Relaxed crystal structures

CoPtGa2O6 (P-1), relaxed in r2SCAN+U:
{"group": "P-1", "cell": {"a": 6.366, "b": 6.307, "c": 5.859, "alpha": 89.6, "beta": 101.98, "gamma": 75.52}, "sites": [["Co", "2i", 0.1815, 0.8338, 0.1846], ["Pt", "2i", 0.1847, 0.3294, 0.1743], ["Ga", "2i", 0.6772, 0.943, 0.2941], ["Ga", "2i", 0.6768, 0.46, 0.3071], ["O", "2i", 0.8301, 0.9038, 0.6026], ["O", "2i", 0.8268, 0.4243, 0.6109], ["O", "2i", 0.8369, 0.9083, 0.0577], ["O", "2i", 0.8499, 0.42, 0.0739], ["O", "2i", 0.5134, 0.742, 0.2399], ["O", "2i", 0.5228, 0.2418, 0.2587]]}

CoPtGa2O6 (R3), relaxed in r2SCAN+U:
{"group": "R3", "cell": {"a": 5.085, "c": 13.672}, "sites": [["Co", "3a", 0, 0, 0.355], ["Pt", "3a", 0, 0, 0.6504], ["Ga", "3a", 0, 0, 0.1438], ["Ga", "3a", 0, 0, 0.8552], ["O", "9b", 0.306, -0.0024, 0.2415], ["O", "9b", 0.6952, -0.0147, 0.7478]]}

CoPtGa2O6 (C2/c), relaxed in r2SCAN+U:
{"group": "C2/c", "cell": {"a": 9.467, "b": 8.917, "c": 5.302, "beta": 98.11}, "sites": [["Co", "4e", 0, 0.9131, 0.25], ["Pt", "4e", 0, 0.2661, 0.25], ["Ga", "8f", 0.3126, 0.0976, 0.2066], ["O", "8f", 0.1144, 0.0992, 0.1273], ["O", "8f", 0.3877, 0.2527, 0.4009], ["O", "8f", 0.3679, 0.0795, 0.8818]]}

CoPtGa2O6 (Pna21), relaxed in r2SCAN+U:
{"group": "Pna2_1", "cell": {"a": 5.189, "b": 8.898, "c": 9.304}, "sites": [["Ga", "4a", 0.1908, 0.1488, 0.5807], ["Pt", "4a", 0.6898, 0.0164, 0.7912], ["Ga", "4a", 0.1942, 0.1494, -0.0208], ["Co", "4a", 0.8027, 0.1651, 0.2925], ["O", "4a", 0.9337, 0.3452, 0.4158], ["O", "4a", 0.5038, 0.4881, 0.4236], ["O", "4a", 0.6455, 0.9976, 0.1881], ["O", "4a", 0.1553, 0.1517, 0.1776], ["O", "4a", 0.8496, 0.1738, 0.6558], ["O", "4a", 0.5299, 0.1741, 0.9222]]}

CoPtGa2O6 (R-3m), relaxed in r2SCAN+U:
{"group": "R-3m", "cell": {"a": 5.943, "c": 42.253}, "sites": [["Pt", "9e", 0.5, 0, 0], ["Pt", "3b", 0, 0, 0.5], ["Co", "6c", 0, 0, 0.2624], ["Co", "6c", 0, 0, 0.1786], ["Ga", "6c", 0, 0, 0.0475], ["Ga", "18h", 0.1669, 0.8331, 0.1068], ["O", "6c", 0, 0, 0.3096], ["O", "6c", 0, 0, 0.4206], ["O", "6c", 0, 0, 0.132], ["O", "18h", 0.1698, 0.8302, 0.0258], ["O", "18h", 0.8512, 0.1488, 0.0807], ["O", "18h", 0.4873, 0.5127, 0.1367]]}

CoPtGa2O6 (I212121), relaxed in r2SCAN+U:
{"group": "I2_12_12_1", "cell": {"a": 5.894, "b": 17.824, "c": 8.336}, "sites": [["Ga", "4b", 0.25, 0.2517, 0], ["Pt", "4b", 0.25, 0.586, 0], ["Pt", "4a", 0.4908, 0, 0.25], ["Co", "8d", -0.0223, 0.3311, 0.738], ["Ga", "8d", -0.0042, 0.4157, 0.1172], ["Ga", "4c", 0, 0.25, 0.3662], ["O", "8d", -0.0005, 0.3272, 0.9975], ["O", "8d", 0.2473, 0.2535, 0.7675], ["O", "8d", 0.0125, 0.5023, 0.991], ["O", "8d", 0.0172, 0.6672, 0.9989], ["O", "8d", 0.2411, 0.5812, 0.7564], ["O", "8d", 0.7637, 0.5815, 0.737]]}

Ga2O3 (I212121), relaxed in r2SCAN+U:
{"group": "I2_12_12_1", "cell": {"a": 5.796, "b": 17.673, "c": 8.137}, "sites": [["Ga", "4b", 0.25, 0.25, 0], ["Ga", "4b", 0.25, 0.5821, 0], ["Ga", "4a", 0.4623, 0, 0.25], ["Ga", "8d", -0.0212, 0.3366, 0.7371], ["Ga", "8d", 0.01, 0.419, 0.1156], ["Ga", "4c", 0, 0.25, 0.3818], ["O", "8d", 0.0039, 0.326, 0.9905], ["O", "8d", 0.2371, 0.2488, 0.7588], ["O", "8d", 0.0195, 0.5026, 0.9841], ["O", "8d", 0.016, 0.665, 0.9916], ["O", "8d", 0.2302, 0.5862, 0.7554], ["O", "8d", 0.76, 0.5845, 0.7317]]}

CoPtGa2O6 (P-1), relaxed in r2SCAN+U:
{"group": "P-1", "cell": {"a": 6.389, "b": 6.206, "c": 5.888, "alpha": 90.06, "beta": 102.71, "gamma": 75.91}, "sites": [["Ga", "2i", 0.1909, 0.8285, 0.1901], ["Pt", "2i", 0.1788, 0.3275, 0.1705], ["Ga", "2i", 0.6728, 0.9535, 0.2949], ["Co", "2i", 0.6806, 0.46, 0.305], ["O", "2i", 0.8337, 0.9187, 0.6077], ["O", "2i", 0.8357, 0.416, 0.6249], ["O", "2i", 0.8478, 0.9213, 0.0654], ["O", "2i", 0.8459, 0.4148, 0.0553], ["O", "2i", 0.5002, 0.7602, 0.2265], ["O", "2i", 0.5088, 0.2419, 0.2702]]}

CoPtGa2O6 (Ibca), relaxed in r2SCAN+U:
{"group": "Ibca", "cell": {"a": 9.422, "b": 9.432, "c": 9.391}, "sites": [["Pt", "8a", 0, 0, 0], ["Co", "8c", 0.2768, 0, 0.25], ["Ga", "8d", 0.25, 0.2802, 0], ["Ga", "8e", 0, 0.25, 0.2819], ["O", "16f", 0.1383, 0.1336, 0.9064], ["O", "16f", 0.9029, 0.1448, 0.1287], ["O", "16f", 0.1272, 0.8977, 0.139]]}

Ga2O3 (Ia-3), relaxed in r2SCAN+U:
{"group": "Ia-3", "cell": {"a": 9.264}, "sites": [["Ga", "8a", 0, 0, 0], ["Ga", "24d", 0.2859, 0, 0.25], ["O", "48e", 0.0919, 0.1393, 0.6349]]}

CoPtGa2O6 (I41/acd), relaxed in r2SCAN+U:
{"group": "I4_1/acd", "origin": 2, "cell": {"a": 9.509, "c": 18.812}, "sites": [["Co", "8b", 0, 0.25, 0.125], ["Co", "8a", 0, 0.25, 0.375], ["Pt", "16c", 0, 0, 0], ["Ga", "16e", 0.25, 0.2074, 0], ["Ga", "16f", 0.2335, 0.4835, 0.125], ["O", "32g", 0.1377, 0.8598, 0.9497], ["O", "32g", 0.1404, 0.0826, 0.0622], ["O", "32g", 0.104, 0.1223, 0.93]]}

CoPtGa2O6 (P-1), relaxed in r2SCAN+U:
{"group": "P-1", "cell": {"a": 6.126, "b": 5.9, "c": 5.908, "alpha": 89.99, "beta": 91.5, "gamma": 91.07}, "sites": [["Pt", "1a", 0, 0, 0], ["Pt", "1h", 0.5, 0.5, 0.5], ["Co", "2i", 0.2519, 0.4291, 0.956], ["Ga", "2i", 0.9502, 0.2578, 0.4337], ["Ga", "2i", 0.4338, 0.944, 0.248], ["O", "2i", 0.4315, 0.6187, 0.1887], ["O", "2i", 0.1872, 0.4351, 0.571], ["O", "2i", 0.5852, 0.1824, 0.4206], ["O", "2i", 0.3148, 0.0838, 0.975], ["O", "2i", 0.9651, 0.3127, 0.1179], ["O", "2i", 0.1041, 0.9582, 0.3219]]}

CoPtGa2O6 (Pcca), relaxed in r2SCAN+U:
{"group": "Pcca", "cell": {"a": 9.413, "b": 9.399, "c": 9.431}, "sites": [["Pt", "8f", 0.2498, 0.2496, 0.2468], ["Co", "4d", 0.25, 0, 0.9706], ["Ga", "4e", 0.25, 0.5, 0.5274], ["Ga", "8f", 0.0311, 0.7502, -0.0013], ["Ga", "4c", 0, 0.9682, 0.25], ["Co", "4c", 0, 0.4735, 0.25], ["O", "8f", 0.8786, 0.6527, 0.8984], ["O", "8f", 0.3838, 0.1569, 0.3846], ["O", "8f", 0.8961, 0.878, 0.6533], ["O", "8f", 0.3876, 0.3779, 0.1468], ["O", "8f", 0.6484, 0.8902, 0.8796], ["O", "8f", 0.1554, 0.3874, 0.3813]]}

CoPtGa2O6 (Pnnm), relaxed in r2SCAN+U:
{"group": "Pnnm", "cell": {"a": 11.742, "b": 5.689, "c": 3.179}, "sites": [["Pt", "2a", 0, 0, 0], ["Co", "2d", 0, 0.5, 0.5], ["Ga", "4g", 0.2403, 0.3418, 0], ["O", "4g", 0.0765, 0.3177, 0], ["O", "4g", 0.4143, 0.3617, 0], ["O", "4g", 0.2625, 0.015, 0]]}

CoGa2TiO6 (Pnnm), relaxed in r2SCAN+U:
{"group": "Pnnm", "cell": {"a": 11.696, "b": 5.714, "c": 3.127}, "sites": [["Ti", "2a", 0, 0, 0], ["Co", "2d", 0, 0.5, 0.5], ["Ga", "4g", 0.2398, 0.3473, 0], ["O", "4g", 0.074, 0.3075, 0], ["O", "4g", 0.4084, 0.3857, 0], ["O", "4g", 0.271, 0.0244, 0]]}

CoGa2TiO6 (C2/c), relaxed in r2SCAN+U:
{"group": "C2/c", "cell": {"a": 9.524, "b": 8.923, "c": 5.219, "beta": 98.57}, "sites": [["Co", "4e", 0, 0.9087, 0.25], ["Ti", "4e", 0, 0.262, 0.25], ["Ga", "8f", 0.3101, 0.0926, 0.1974], ["O", "8f", 0.1143, 0.0964, 0.1312], ["O", "8f", 0.3938, 0.2389, 0.4086], ["O", "8f", 0.3669, 0.0855, 0.8708]]}

CoPtGa2O6 (Pbcn), relaxed in r2SCAN+U:
{"group": "Pbcn", "cell": {"a": 11.771, "b": 6.495, "c": 5.552}, "sites": [["Pt", "4c", 0, 0.1205, 0.25], ["Co", "4c", 0, 0.6192, 0.25], ["Ga", "8d", 0.2438, 0.6286, 0.5791], ["O", "8d", 0.0829, 0.1152, 0.5733], ["O", "8d", 0.0794, 0.6433, 0.5887], ["O", "8d", 0.2398, 0.6221, 0.2433]]}

CoPtGa2O6 (P-31m), relaxed in r2SCAN+U:
{"group": "P-31m", "cell": {"a": 5.56, "c": 11.928}, "sites": [["Co", "1a", 0, 0, 0], ["Pt", "2c", "1/3", "2/3", 0], ["Pt", "1b", 0, 0, 0.5], ["Co", "2d", "1/3", "2/3", 0.5], ["Ga", "6k", 0.3312, 0, 0.2578], ["O", "6k", 0.3458, 0, 0.0787], ["O", "6k", 0.3177, 0, 0.4168], ["O", "2e", 0, 0, 0.2307], ["O", "4h", "1/3", "2/3", 0.2484]]}

CoGa2TiO6 (Ibca), relaxed in r2SCAN+U:
{"group": "Ibca", "cell": {"a": 9.405, "b": 9.356, "c": 9.337}, "sites": [["Ti", "8a", 0, 0, 0], ["Co", "8c", 0.2846, 0, 0.25], ["Ga", "8d", 0.25, 0.2871, 0], ["Ga", "8e", 0, 0.25, 0.2874], ["O", "16f", 0.1333, 0.1394, 0.9173], ["O", "16f", 0.9113, 0.1414, 0.1348], ["O", "16f", 0.1321, 0.9077, 0.134]]}

CoPtGa2O6 (Pnnm), relaxed in HSE06:
{"group": "Pnnm", "cell": {"a": 11.738, "b": 5.684, "c": 3.166}, "sites": [["Pt", "2a", 0, 0, 0], ["Co", "2d", 0, 0.5, 0.5], ["Ga", "4g", 0.24, 0.3415, 0], ["O", "4g", 0.0759, 0.3156, 0], ["O", "4g", 0.4144, 0.3652, 0], ["O", "4g", 0.2631, 0.0154, 0]]}

CoPtGa2O6 (Ibca), relaxed in HSE06:
{"group": "Ibca", "cell": {"a": 9.403, "b": 9.397, "c": 9.377}, "sites": [["Pt", "8a", 0, 0, 0], ["Co", "8c", 0.2771, 0, 0.25], ["Ga", "8d", 0.25, 0.2808, 0], ["Ga", "8e", 0, 0.25, 0.2824], ["O", "16f", 0.1375, 0.1333, 0.9072], ["O", "16f", 0.9039, 0.1438, 0.1284], ["O", "16f", 0.1271, 0.8985, 0.1379]]}

CoPtGa2O6 (Pbam), relaxed in r2SCAN+U:
{"group": "Pbam", "cell": {"a": 7.115, "b": 18.922, "c": 3.18}, "sites": [["Co", "4g", 0.0258, 0.1313, 0], ["Pt", "4h", 0.2205, 0.751, 0.5], ["Ga", "4g", 0.0074, 0.3897, 0], ["Ga", "4h", 0.2084, 1.0004, 0.5], ["O", "4g", 0.1764, 0.6843, 0], ["O", "4g", 0.207, 0.5422, 0], ["O", "4g", 0.2319, 0.3155, 0], ["O", "4h", 0.0146, 0.9337, 0.5], ["O", "4h", 0.0314, 0.2028, 0.5], ["O", "4h", 0.0997, 0.4226, 0.5]]}
